Relaxed structures from a DFT study of Ga on Si's site at the Si core of the basal 90° Shockley partial in SiC (P63mc)

They can include metastable forms and reference structures, such as a clean host or a free molecule. Learned potentials proposed many of the starting structures, and made any amorphous part.

The defect in the dipole's cell (C448GaSi447, charge -1), relaxed in r2SCAN:
896
Lattice="19.5527 -20.1928 -1.5565 17.7566 20.1928 1.5522 0 0 12.3107" pbc="T T T"
Si 8.975 -2.387 -0.185
C 14.153 -10.435 -0.101
C 8.889 -5.504 -0.063
C 17.58 -17.966 -0.014
Si 19.371 -17.342 -0.01
C 19.458 -15.454 -0.012
Si 15.939 -14.788 -0.01
Si 21.244 -14.823 -0.012
C 15.97 -12.904 -0.01
C 21.29 -12.923 -0.014
Si 14.198 -12.266 -0.023
Si 19.515 -12.287 -0.01
Si 24.854 -12.31 -0.02
C 19.542 -10.396 -0.021
C 24.869 -10.398 -0.015
Si 12.432 -9.798 -0.028
Si 17.753 -9.773 -0.001
Si 23.086 -9.756 -0.013
Si 28.434 -9.761 -0.016
C 12.412 -7.916 -0.021
C 17.722 -7.872 -0.009
C 23.078 -7.844 -0.01
C 28.443 -7.831 -0.009
Si 8.885 -7.355 -0.035
Si 14.175 -7.27 -0.004
Si 19.485 -7.243 -0.008
Si 24.857 -7.198 -0.008
Si 30.235 -7.206 -0.017
C 14.123 -5.386 -0.019
C 19.438 -5.348 -0.008
C 24.83 -5.286 -0.003
C 30.262 -5.289 -0.021
Si 10.647 -4.889 -0.019
Si 5.41 -4.813 -0.021
Si 15.873 -4.746 -0.005
Si 21.2 -4.707 -0.009
Si 32.082 -4.689 -0.011
Si 26.618 -4.618 0.031
C 10.652 -3.055 -0.01
C 5.49 -2.926 -0.019
C 15.774 -2.85 0
C 21.087 -2.81 -0.011
C 32.164 -2.785 -0.016
Si 13.988 -2.253 0.002
Si 3.79 -2.238 0.01
Si 19.266 -2.196 -0.006
Si 24.641 -2.116 0.012
Si 30.376 -2.108 -0.029
C 13.784 -0.363 0.027
C 19.056 -0.309 -0.004
C 36.012 -0.304 -0.006
C 26.564 -2.684 0.092
C 4.055 -0.346 0.071
Si 5.932 0.243 0.122
Si 11.991 0.229 0.071
Si 27.169 0.536 0.372
Si 9.406 0.204 1.201
C 8.071 -3.028 1.363
Si 25.078 0.534 1.404
C 8.968 2.096 1.413
C 20.233 -17.982 1.533
C 22.121 -15.467 1.529
C 16.808 -15.434 1.527
Si 23.92 -14.851 1.522
Si 18.589 -14.811 1.527
C 13.326 -12.882 1.528
C 18.637 -12.929 1.527
C 23.957 -12.939 1.521
Si 16.871 -12.272 1.527
Si 22.18 -12.295 1.525
C 11.549 -10.408 1.526
C 16.966 -10.432 1.527
C 22.198 -10.395 1.527
C 27.542 -10.408 1.522
Si 9.778 -9.808 1.523
Ga 15.085 -9.774 1.527
Si 20.411 -9.765 1.528
Si 25.761 -9.754 1.525
C 9.764 -7.942 1.511
C 20.393 -7.862 1.529
C 15.061 -7.783 1.525
C 25.764 -7.832 1.529
Si 11.536 -7.331 1.525
Si 16.814 -7.244 1.528
Si 22.165 -7.227 1.529
Si 27.549 -7.188 1.534
C 6.256 -5.456 1.515
C 11.509 -5.464 1.529
C 16.783 -5.351 1.531
C 22.12 -5.33 1.531
C 27.558 -5.268 1.547
Si 8.031 -4.878 1.457
Si 13.243 -4.784 1.529
Si 18.529 -4.719 1.532
Si 23.891 -4.676 1.534
Si 29.385 -4.656 1.533
C 2.889 -2.871 1.541
C 13.166 -2.89 1.541
C 18.417 -2.824 1.534
C 23.776 -2.781 1.536
C 29.456 -2.76 1.533
Si 6.373 -2.359 1.526
Si 11.396 -2.311 1.526
Si 16.611 -2.215 1.541
Si 21.938 -2.175 1.533
Si 33.118 -2.173 1.527
C 21.692 -0.292 1.53
C 33.361 -0.282 1.501
Si 19.893 0.329 1.54
Si 35.162 0.338 1.524
Si 29.927 0.395 1.524
C 14.382 2.18 1.55
C 19.724 2.222 1.542
Si 5.182 2.797 1.544
Si 10.752 2.757 1.515
Si 16.154 2.822 1.545
Si 21.469 2.865 1.54
Si 31.859 2.897 1.544
C 5.25 4.697 1.535
C 10.688 4.661 1.53
C 16.067 4.714 1.542
C 21.395 4.75 1.545
C 31.92 4.778 1.542
Si 7.056 5.308 1.508
Si 12.47 5.316 1.539
Si 17.838 5.355 1.542
Si 28.428 5.459 1.548
C 7.08 7.23 1.526
C 12.444 7.227 1.54
C 17.798 7.251 1.543
C 23.117 7.283 1.547
C 28.425 7.322 1.542
Si 10.655 7.854 1.537
Si 16.013 7.87 1.543
Si 21.342 7.887 1.544
Si 26.653 7.917 1.548
C 10.659 9.773 1.541
C 16.007 9.765 1.544
C 21.327 9.765 1.542
C 26.64 9.777 1.538
Si 14.23 10.402 1.544
Si 19.558 10.396 1.543
Si 24.868 10.383 1.54
C 14.252 12.309 1.547
C 19.571 12.287 1.544
C 24.864 12.251 1.535
Si 16.041 12.93 1.546
Si 21.347 12.898 1.542
C 16.096 14.823 1.549
C 21.389 14.781 1.543
Si 17.892 15.45 1.549
Si 27.662 -2.093 1.608
C 11.154 -0.419 1.592
C 1.345 -0.318 1.551
C 16.392 -0.327 1.558
Si 3.152 0.303 1.567
Si 14.57 0.285 1.582
C 3.354 2.194 1.55
C 30.083 2.286 1.558
C 24.91 2.386 1.551
Si 26.663 2.992 1.602
C 26.664 4.846 1.574
Si 23.147 5.404 1.551
C 18.005 17.346 1.555
Si 16.257 17.995 1.552
C 28.156 -0.241 1.737
C 6.745 -0.523 1.758
C 8.277 -0.527 2.471
Si 8.809 -2.359 2.905
Si 8.885 -7.342 3.045
C 8.878 -5.479 3.02
Si 10.62 -4.834 3.049
Si 24.682 -2.12 3.044
C 30.821 -0.25 3.015
C 24.409 -0.237 3.001
Si 22.553 0.36 3.049
Si 7.942 2.719 2.971
C 7.955 4.642 3.026
C 17.575 -17.966 3.066
Si 19.367 -17.341 3.07
C 19.455 -15.453 3.069
Si 15.949 -14.775 3.066
Si 21.241 -14.822 3.066
C 15.977 -12.896 3.066
C 21.288 -12.922 3.066
Si 14.201 -12.269 3.08
Si 19.514 -12.287 3.065
Si 24.856 -12.311 3.058
C 19.541 -10.396 3.077
C 24.871 -10.399 3.064
Si 12.435 -9.802 3.078
Si 17.752 -9.775 3.057
Si 23.086 -9.757 3.066
Si 28.434 -9.76 3.064
C 12.418 -7.926 3.061
C 17.721 -7.874 3.065
C 23.078 -7.845 3.068
C 28.443 -7.831 3.074
Si 14.178 -7.272 3.054
Si 19.484 -7.244 3.067
Si 24.858 -7.2 3.068
Si 30.235 -7.206 3.075
C 14.126 -5.387 3.073
C 19.437 -5.35 3.071
C 24.833 -5.289 3.069
C 30.264 -5.289 3.084
Si 5.41 -4.819 3.064
Si 15.872 -4.744 3.069
Si 21.198 -4.709 3.07
Si 32.089 -4.697 3.074
Si 26.622 -4.621 3.076
C 5.496 -2.94 3.072
C 10.574 -2.935 3.056
C 15.77 -2.846 3.078
C 21.081 -2.815 3.071
C 32.184 -2.803 3.079
C 26.572 -2.689 3.078
Si 3.785 -2.248 3.08
Si 13.979 -2.247 3.086
Si 19.264 -2.197 3.074
Si 30.414 -2.111 3.07
C 13.699 -0.362 3.14
C 3.972 -0.35 3.11
C 19.046 -0.312 3.073
C 36.002 -0.303 3.075
Si 5.766 0.24 3.146
Si 0.504 0.322 3.093
Si 17.246 0.312 3.086
Si 32.564 0.362 3.052
C 6.069 2.131 3.067
C 11.662 2.122 3.086
C 17.07 2.207 3.082
C 22.354 2.247 3.081
C 32.711 2.253 3.076
C 27.527 2.376 3.149
Si 2.487 2.831 3.092
Si 13.453 2.783 3.089
Si 18.825 2.844 3.079
Si 24.071 2.93 3.101
Si 34.485 2.874 3.076
Si 29.278 3 3.093
C 13.377 4.682 3.08
C 18.741 4.731 3.081
C 24.03 4.801 3.101
C 29.3 4.85 3.083
Si 9.759 5.279 3.065
Si 15.157 5.335 3.082
Si 20.501 5.374 3.082
Si 25.784 5.446 3.107
Si 31.072 5.443 3.082
C 9.759 7.209 3.075
C 15.122 7.239 3.082
C 20.462 7.263 3.082
C 25.768 7.311 3.091
Si 7.979 7.863 3.069
Si 13.333 7.861 3.081
Si 18.683 7.878 3.082
Si 23.995 7.904 3.086
Si 29.316 7.924 3.082
C 13.332 9.767 3.083
C 18.671 9.765 3.082
C 23.981 9.77 3.08
Si 11.554 10.419 3.081
Si 16.899 10.399 3.082
Si 22.211 10.39 3.081
C 11.569 12.343 3.085
C 16.919 12.297 3.084
C 22.216 12.271 3.08
Si 18.7 12.918 3.084
Si 23.991 12.868 3.073
Si 13.367 12.951 3.084
C 18.754 14.808 3.087
C 13.413 14.851 3.085
Si 20.54 15.427 3.084
Si 15.223 15.467 3.087
C 15.329 17.365 3.088
Si 18.912 17.98 3.095
C 14.155 -10.438 3.155
Si 11.821 0.22 3.187
Si 27.876 0.564 3.444
Si 8.339 0.213 4.293
C 8.057 -3.007 4.496
Si 29.971 0.54 4.472
C 8.796 2.082 4.502
C 20.232 -17.98 4.608
Si 22.037 -17.359 4.611
C 22.121 -15.465 4.604
C 16.804 -15.435 4.605
Si 18.583 -14.807 4.606
Si 23.919 -14.849 4.597
C 13.315 -12.906 4.617
C 18.624 -12.913 4.605
C 23.957 -12.938 4.598
Si 16.853 -12.275 4.602
Si 22.18 -12.294 4.603
C 11.53 -10.411 4.613
C 16.86 -10.395 4.605
C 22.2 -10.394 4.608
C 27.541 -10.409 4.6
Si 9.767 -9.81 4.603
Si 15.069 -9.782 4.607
Si 20.416 -9.762 4.607
Si 25.762 -9.754 4.603
C 9.763 -7.944 4.585
C 15.06 -7.89 4.603
C 20.396 -7.859 4.607
C 25.762 -7.83 4.608
Si 11.532 -7.325 4.586
Si 16.82 -7.262 4.601
Si 22.169 -7.223 4.607
Si 27.544 -7.178 4.613
C 6.256 -5.462 4.597
C 11.505 -5.456 4.583
C 16.771 -5.37 4.608
C 22.127 -5.324 4.609
C 27.536 -5.244 4.625
Si 8.022 -4.869 4.556
Si 13.246 -4.792 4.605
Si 18.523 -4.728 4.608
Si 23.903 -4.669 4.607
Si 29.339 -4.604 4.609
C 2.891 -2.866 4.621
C 13.179 -2.91 4.616
C 18.411 -2.832 4.612
C 23.81 -2.766 4.599
C 29.338 -2.631 4.605
Si 11.414 -2.363 4.627
Si 6.377 -2.299 4.608
Si 16.61 -2.216 4.617
Si 21.949 -2.173 4.603
Si 33.129 -2.174 4.609
C 1.36 -0.318 4.641
C 16.405 -0.328 4.624
C 21.693 -0.292 4.58
C 33.362 -0.283 4.607
Si 14.595 0.288 4.64
Si 19.891 0.329 4.602
Si 35.16 0.339 4.617
Si 25.118 0.387 4.6
C 3.368 2.188 4.635
C 14.398 2.183 4.623
C 19.72 2.222 4.617
C 24.957 2.284 4.632
C 30.141 2.388 4.621
Si 10.683 2.684 4.598
Si 5.202 2.782 4.628
Si 16.161 2.825 4.621
Si 21.462 2.865 4.617
Si 31.892 2.939 4.617
C 10.655 4.62 4.61
C 5.257 4.687 4.615
C 16.072 4.715 4.62
C 21.393 4.751 4.621
C 26.662 4.833 4.649
C 31.94 4.807 4.619
Si 7.064 5.295 4.588
Si 12.452 5.296 4.616
Si 17.84 5.357 4.62
Si 23.141 5.417 4.627
Si 28.427 5.449 4.631
C 7.082 7.222 4.604
C 12.436 7.216 4.618
C 17.799 7.252 4.62
C 23.113 7.291 4.624
C 28.425 7.315 4.623
Si 10.653 7.855 4.614
Si 16.014 7.871 4.62
Si 21.339 7.89 4.622
Si 26.653 7.915 4.626
C 10.659 9.773 4.619
C 16.007 9.766 4.621
C 21.325 9.767 4.62
C 26.64 9.775 4.616
Si 14.23 10.405 4.621
Si 19.557 10.397 4.621
Si 24.869 10.384 4.617
C 14.251 12.311 4.623
C 19.57 12.286 4.622
C 24.865 12.255 4.612
Si 16.041 12.931 4.623
Si 21.346 12.898 4.62
C 16.096 14.825 4.625
C 21.388 14.779 4.621
Si 17.892 15.451 4.626
C 18.004 17.349 4.632
Si 16.254 17.995 4.63
Si 27.379 -2.064 4.674
C 6.593 -0.402 4.688
Si 3.18 0.298 4.667
Si 26.669 2.973 4.676
C 11.023 -0.532 4.836
C 26.893 -0.234 4.799
C 9.481 -0.553 5.513
Si 8.974 -2.387 5.971
C 17.58 -17.966 6.141
Si 19.37 -17.34 6.146
C 19.456 -15.449 6.145
Si 15.938 -14.793 6.143
Si 21.243 -14.822 6.144
C 15.969 -12.905 6.144
C 21.285 -12.921 6.142
Si 14.202 -12.274 6.144
Si 19.51 -12.286 6.142
Si 24.854 -12.309 6.136
C 19.523 -10.395 6.144
C 24.87 -10.398 6.142
Si 12.427 -9.794 6.142
Si 17.739 -9.766 6.14
Si 23.087 -9.755 6.145
Si 28.434 -9.761 6.139
C 12.41 -7.917 6.137
C 17.721 -7.872 6.145
C 23.078 -7.844 6.146
C 28.443 -7.831 6.146
Si 8.883 -7.354 6.12
Si 14.172 -7.285 6.139
Si 19.487 -7.243 6.145
Si 24.858 -7.198 6.147
Si 30.235 -7.206 6.138
C 8.887 -5.503 6.093
C 14.128 -5.403 6.147
C 19.436 -5.35 6.147
C 30.262 -5.289 6.135
Si 10.644 -4.888 6.136
Si 5.409 -4.813 6.134
Si 15.873 -4.75 6.147
Si 21.2 -4.707 6.146
Si 32.082 -4.689 6.144
C 10.651 -3.055 6.146
C 5.49 -2.926 6.136
C 21.086 -2.81 6.144
C 32.165 -2.785 6.139
Si 19.264 -2.199 6.149
Si 30.376 -2.107 6.126
C 24.233 -0.261 6.104
C 36.012 -0.304 6.15
C 30.643 -0.218 6.079
Si 22.489 0.35 6.129
Si 32.498 0.372 6.124
C 11.689 2.123 6.142
Si 7.953 2.723 6.09
C 7.958 4.645 6.125
Si 9.759 5.283 6.144
Si 7.979 7.863 6.146
C 14.203 -10.402 6.157
C 24.83 -5.286 6.152
Si 26.619 -4.618 6.186
C 15.773 -2.855 6.156
C 26.565 -2.684 6.247
Si 13.988 -2.253 6.159
Si 3.79 -2.238 6.166
Si 24.641 -2.116 6.167
C 13.784 -0.363 6.183
C 4.054 -0.346 6.226
C 19.055 -0.311 6.153
Si 11.991 0.229 6.226
Si 0.5 0.323 6.168
Si 17.241 0.311 6.166
C 6.099 2.14 6.183
C 17.068 2.205 6.163
C 22.345 2.246 6.152
C 32.699 2.254 6.155
C 27.513 2.351 6.227
Si 13.465 2.795 6.153
Si 18.825 2.841 6.159
Si 24.065 2.934 6.155
Si 29.268 2.945 6.176
Si 34.481 2.87 6.157
C 13.382 4.689 6.155
C 18.74 4.73 6.159
C 24.027 4.802 6.159
C 29.29 4.814 6.169
Si 15.16 5.339 6.156
Si 20.501 5.373 6.16
Si 25.783 5.443 6.181
Si 31.061 5.421 6.163
C 9.76 7.211 6.152
C 15.124 7.241 6.158
C 20.462 7.262 6.16
C 25.767 7.309 6.167
Si 13.335 7.86 6.156
Si 18.683 7.878 6.16
Si 23.994 7.903 6.163
Si 29.31 7.92 6.163
C 13.334 9.765 6.158
C 18.671 9.765 6.16
C 23.98 9.77 6.157
Si 11.556 10.415 6.158
Si 16.898 10.399 6.16
Si 22.21 10.39 6.158
C 11.575 12.332 6.163
C 16.918 12.298 6.162
C 22.215 12.27 6.158
Si 13.37 12.948 6.164
Si 18.7 12.919 6.161
Si 23.991 12.865 6.152
C 13.418 14.847 6.167
C 18.753 14.809 6.164
Si 20.54 15.43 6.163
Si 15.226 15.466 6.166
C 15.336 17.363 6.169
Si 18.914 17.98 6.175
Si 5.932 0.243 6.278
Si 27.169 0.536 6.527
Si 9.406 0.204 7.357
C 8.07 -3.028 7.518
Si 8.029 -4.878 7.612
Si 25.078 0.534 7.56
C 8.968 2.096 7.568
C 20.232 -17.98 7.688
C 22.121 -15.466 7.684
C 16.807 -15.433 7.682
Si 23.92 -14.85 7.677
Si 18.583 -14.806 7.682
C 13.323 -12.887 7.683
C 18.623 -12.912 7.682
C 23.955 -12.939 7.676
Si 16.853 -12.278 7.682
Si 22.178 -12.294 7.681
C 11.542 -10.412 7.681
C 16.861 -10.396 7.682
C 22.194 -10.394 7.682
C 27.543 -10.408 7.678
Si 9.769 -9.809 7.679
Si 15.08 -9.778 7.682
Si 20.407 -9.762 7.683
Si 25.763 -9.754 7.68
C 9.762 -7.943 7.666
C 15.062 -7.892 7.681
C 20.393 -7.861 7.685
C 25.764 -7.831 7.685
Si 11.531 -7.327 7.681
Si 16.823 -7.259 7.684
Si 22.166 -7.226 7.685
Si 27.549 -7.188 7.69
C 6.255 -5.456 7.671
C 11.507 -5.463 7.684
C 16.772 -5.37 7.687
C 22.119 -5.33 7.687
C 27.558 -5.268 7.702
Si 13.242 -4.788 7.684
Si 18.525 -4.728 7.687
Si 23.891 -4.676 7.689
Si 29.385 -4.656 7.688
C 2.889 -2.871 7.697
C 13.166 -2.894 7.696
C 18.412 -2.832 7.689
C 23.776 -2.781 7.691
C 29.456 -2.76 7.688
Si 6.372 -2.358 7.681
Si 11.396 -2.312 7.681
Si 16.609 -2.218 7.696
Si 21.937 -2.175 7.688
Si 33.118 -2.173 7.682
C 11.155 -0.42 7.747
C 1.345 -0.318 7.706
C 16.392 -0.329 7.713
C 21.692 -0.292 7.686
C 33.362 -0.282 7.656
Si 3.152 0.303 7.723
Si 14.57 0.286 7.738
Si 19.893 0.328 7.695
Si 35.162 0.338 7.679
Si 29.927 0.394 7.679
C 3.354 2.194 7.706
C 14.382 2.181 7.705
C 19.724 2.221 7.697
C 30.083 2.285 7.714
C 24.91 2.385 7.707
Si 5.182 2.797 7.699
Si 10.753 2.757 7.67
Si 16.154 2.822 7.701
Si 21.469 2.865 7.695
Si 31.859 2.893 7.7
C 5.25 4.697 7.691
C 10.688 4.661 7.686
C 16.068 4.714 7.697
C 21.395 4.75 7.7
C 26.663 4.845 7.729
C 31.922 4.773 7.7
Si 7.057 5.308 7.664
Si 12.47 5.316 7.694
Si 17.838 5.356 7.698
Si 23.147 5.404 7.706
Si 28.425 5.457 7.703
C 7.08 7.23 7.682
C 12.444 7.227 7.696
C 17.798 7.251 7.698
C 23.116 7.283 7.702
C 28.42 7.319 7.699
Si 10.655 7.854 7.693
Si 16.013 7.87 7.698
Si 21.341 7.887 7.699
Si 26.649 7.916 7.704
C 10.66 9.773 7.697
C 16.007 9.765 7.699
C 21.326 9.765 7.697
C 26.633 9.776 7.696
Si 14.23 10.402 7.699
Si 19.557 10.396 7.698
Si 24.863 10.383 7.696
C 14.252 12.309 7.702
C 19.571 12.287 7.699
C 24.863 12.251 7.69
Si 16.041 12.93 7.702
Si 21.347 12.899 7.697
C 16.096 14.823 7.704
C 21.389 14.781 7.698
Si 17.892 15.45 7.704
C 18.005 17.346 7.71
Si 16.257 17.995 7.707
Si 27.662 -2.093 7.763
Si 26.662 2.991 7.758
C 6.744 -0.522 7.913
C 28.156 -0.241 7.893
C 8.277 -0.527 8.626
Si 8.808 -2.358 9.061
Si 7.942 2.719 9.127
C 17.575 -17.965 9.221
Si 19.366 -17.339 9.225
C 19.453 -15.448 9.222
Si 15.949 -14.779 9.223
Si 21.24 -14.821 9.221
C 15.976 -12.897 9.222
C 21.284 -12.92 9.22
Si 14.204 -12.276 9.223
Si 19.509 -12.286 9.223
Si 24.856 -12.311 9.213
C 14.205 -10.404 9.208
C 19.523 -10.395 9.222
C 24.872 -10.399 9.218
Si 12.43 -9.798 9.219
Si 17.738 -9.767 9.226
Si 23.088 -9.756 9.22
Si 28.434 -9.76 9.22
C 12.416 -7.927 9.214
C 17.72 -7.873 9.223
C 23.079 -7.845 9.223
C 28.443 -7.831 9.229
Si 8.883 -7.341 9.201
Si 14.174 -7.286 9.222
Si 19.486 -7.243 9.225
Si 24.859 -7.199 9.223
Si 30.235 -7.206 9.231
C 8.876 -5.479 9.174
C 14.131 -5.404 9.219
C 19.435 -5.351 9.226
C 24.833 -5.289 9.224
C 30.264 -5.289 9.239
Si 5.41 -4.819 9.22
Si 10.618 -4.833 9.205
Si 15.873 -4.749 9.227
Si 21.197 -4.709 9.226
Si 32.089 -4.697 9.23
Si 26.622 -4.621 9.231
C 5.495 -2.94 9.228
C 10.573 -2.936 9.211
C 15.769 -2.851 9.233
C 21.08 -2.815 9.226
C 32.184 -2.803 9.234
C 26.572 -2.689 9.234
Si 3.785 -2.248 9.236
Si 13.979 -2.246 9.239
Si 19.262 -2.2 9.229
Si 24.682 -2.12 9.2
Si 30.414 -2.112 9.225
C 19.046 -0.314 9.228
C 30.821 -0.251 9.17
C 36.002 -0.303 9.23
C 24.409 -0.238 9.157
Si 0.504 0.322 9.248
Si 17.246 0.312 9.241
Si 22.553 0.36 9.204
Si 32.565 0.36 9.207
C 6.069 2.131 9.222
C 11.662 2.122 9.241
C 17.07 2.206 9.237
C 22.353 2.247 9.236
C 32.712 2.251 9.232
Si 2.487 2.832 9.248
Si 13.453 2.783 9.245
Si 18.825 2.844 9.234
Si 34.485 2.872 9.232
Si 29.277 2.998 9.248
C 7.955 4.642 9.181
C 13.377 4.682 9.236
C 18.74 4.731 9.236
C 29.299 4.847 9.238
Si 9.759 5.279 9.22
Si 15.157 5.336 9.237
Si 20.5 5.374 9.238
Si 31.07 5.435 9.237
C 9.76 7.209 9.23
C 15.122 7.239 9.237
C 20.462 7.263 9.238
C 25.765 7.31 9.246
Si 7.979 7.864 9.225
Si 13.334 7.861 9.237
Si 18.683 7.878 9.237
Si 23.992 7.904 9.241
Si 29.308 7.918 9.237
C 13.333 9.767 9.238
C 18.671 9.765 9.237
C 23.976 9.77 9.235
Si 11.554 10.419 9.236
Si 16.898 10.399 9.238
Si 22.208 10.39 9.236
C 11.569 12.343 9.24
C 16.918 12.297 9.24
C 22.214 12.271 9.235
Si 18.7 12.918 9.239
Si 23.99 12.868 9.229
Si 13.367 12.951 9.239
C 18.753 14.808 9.242
C 13.413 14.851 9.241
Si 20.539 15.427 9.24
Si 15.223 15.467 9.242
C 15.329 17.365 9.244
C 13.699 -0.362 9.294
C 3.973 -0.35 9.265
Si 5.766 0.24 9.301
Si 11.821 0.22 9.342
C 27.526 2.375 9.304
Si 24.07 2.929 9.256
C 24.029 4.8 9.256
Si 25.782 5.445 9.262
Si 18.912 17.979 9.25
Si 27.876 0.563 9.599
Si 8.339 0.213 10.448
Si 29.97 0.539 10.628
C 11.529 -10.411 10.748
Si 9.767 -9.81 10.749
C 9.763 -7.944 10.738
Si 11.532 -7.325 10.747
C 11.505 -5.456 10.736
Si 8.022 -4.869 10.712
C 8.057 -3.007 10.651
C 21.693 -0.292 10.735
C 8.796 2.082 10.658
Si 7.064 5.295 10.743
C 20.232 -17.98 10.761
Si 22.037 -17.359 10.765
C 22.121 -15.465 10.758
C 16.804 -15.435 10.762
Si 18.583 -14.807 10.763
Si 23.919 -14.849 10.752
C 13.315 -12.906 10.752
C 18.624 -12.913 10.762
C 23.957 -12.938 10.751
Si 16.853 -12.275 10.766
Si 22.18 -12.294 10.757
C 16.86 -10.395 10.764
C 22.2 -10.394 10.756
C 27.541 -10.409 10.755
Si 15.069 -9.782 10.758
Si 20.416 -9.762 10.759
Si 25.762 -9.754 10.758
C 15.06 -7.89 10.76
C 20.396 -7.859 10.762
C 25.762 -7.83 10.763
Si 16.82 -7.262 10.767
Si 22.169 -7.223 10.762
Si 27.544 -7.178 10.768
C 6.256 -5.462 10.752
C 16.771 -5.37 10.765
C 22.127 -5.324 10.763
C 27.536 -5.244 10.781
Si 13.246 -4.792 10.756
Si 18.524 -4.728 10.766
Si 23.903 -4.669 10.762
Si 29.339 -4.605 10.765
C 2.891 -2.866 10.776
C 13.179 -2.91 10.765
C 18.411 -2.832 10.768
C 23.81 -2.766 10.754
C 29.338 -2.632 10.761
Si 11.414 -2.363 10.78
Si 6.377 -2.299 10.764
Si 16.61 -2.216 10.772
Si 21.949 -2.173 10.758
Si 33.129 -2.174 10.765
Si 27.379 -2.064 10.829
C 6.593 -0.403 10.843
C 1.36 -0.318 10.796
C 16.405 -0.328 10.778
C 33.362 -0.284 10.762
Si 3.18 0.298 10.822
Si 14.595 0.288 10.795
Si 19.891 0.329 10.756
Si 35.16 0.338 10.773
Si 25.118 0.386 10.755
C 3.368 2.188 10.789
C 14.398 2.183 10.778
C 19.72 2.222 10.771
C 24.957 2.284 10.788
C 30.141 2.388 10.777
Si 10.683 2.684 10.754
Si 5.202 2.782 10.783
Si 16.161 2.825 10.776
Si 21.462 2.865 10.772
Si 31.893 2.935 10.772
Si 26.668 2.972 10.831
C 10.655 4.62 10.765
C 5.257 4.687 10.77
C 16.072 4.715 10.775
C 21.392 4.751 10.776
C 26.66 4.831 10.804
C 31.941 4.802 10.772
Si 12.452 5.296 10.771
Si 17.84 5.357 10.775
Si 23.14 5.417 10.783
Si 28.425 5.447 10.786
C 7.082 7.222 10.759
C 12.436 7.216 10.773
C 17.799 7.252 10.776
C 23.112 7.29 10.78
C 28.42 7.313 10.777
Si 10.653 7.855 10.77
Si 16.014 7.871 10.775
Si 21.339 7.891 10.777
Si 26.649 7.915 10.781
C 10.659 9.773 10.774
C 16.007 9.766 10.776
C 21.324 9.767 10.776
C 26.633 9.774 10.768
Si 14.23 10.405 10.776
Si 19.556 10.397 10.777
Si 24.864 10.384 10.771
C 14.251 12.311 10.778
C 19.57 12.287 10.777
C 24.864 12.255 10.767
Si 16.041 12.93 10.778
Si 21.346 12.898 10.775
C 16.096 14.824 10.781
C 21.388 14.779 10.777
Si 17.892 15.451 10.781
C 18.004 17.349 10.788
Si 16.254 17.995 10.785
C 11.023 -0.532 10.991
C 26.893 -0.234 10.954
C 9.481 -0.554 11.668
C 30.643 -0.218 12.235
Si 7.953 2.723 12.246
C 24.232 -0.262 12.259
Si 0.5 0.323 12.322
Si 17.241 0.312 12.321
Si 22.489 0.35 12.285
Si 32.498 0.372 12.28
C 6.099 2.14 12.339
C 11.689 2.123 12.297
C 17.068 2.206 12.317
C 22.345 2.246 12.307
C 32.699 2.254 12.311
Si 13.465 2.795 12.308
Si 18.825 2.841 12.314
Si 24.065 2.934 12.31
Si 29.268 2.946 12.331
Si 34.481 2.87 12.314
C 7.958 4.645 12.281
C 13.382 4.689 12.311
C 18.74 4.73 12.315
C 24.027 4.802 12.314
C 29.29 4.814 12.323
Si 9.759 5.283 12.3
Si 15.16 5.339 12.312
Si 20.501 5.373 12.316
Si 25.783 5.443 12.336
Si 31.061 5.421 12.311
C 9.76 7.211 12.307
C 15.124 7.241 12.313
C 20.462 7.262 12.316
C 25.767 7.309 12.323
Si 7.979 7.863 12.302
Si 13.335 7.86 12.311
Si 18.683 7.878 12.315
Si 23.994 7.903 12.318
Si 29.31 7.921 12.312
C 13.334 9.765 12.313
C 18.671 9.765 12.315
C 23.98 9.77 12.313
Si 11.556 10.415 12.314
Si 16.898 10.399 12.316
Si 22.21 10.39 12.314
C 11.575 12.332 12.318
C 16.918 12.298 12.317
C 22.215 12.27 12.313
Si 13.37 12.948 12.319
Si 18.7 12.919 12.317
Si 23.991 12.865 12.308
C 13.418 14.847 12.323
C 18.753 14.809 12.319
Si 20.54 15.43 12.318
Si 15.226 15.466 12.321
C 15.336 17.363 12.324
Si 18.914 17.98 12.33
C 27.513 2.351 12.383
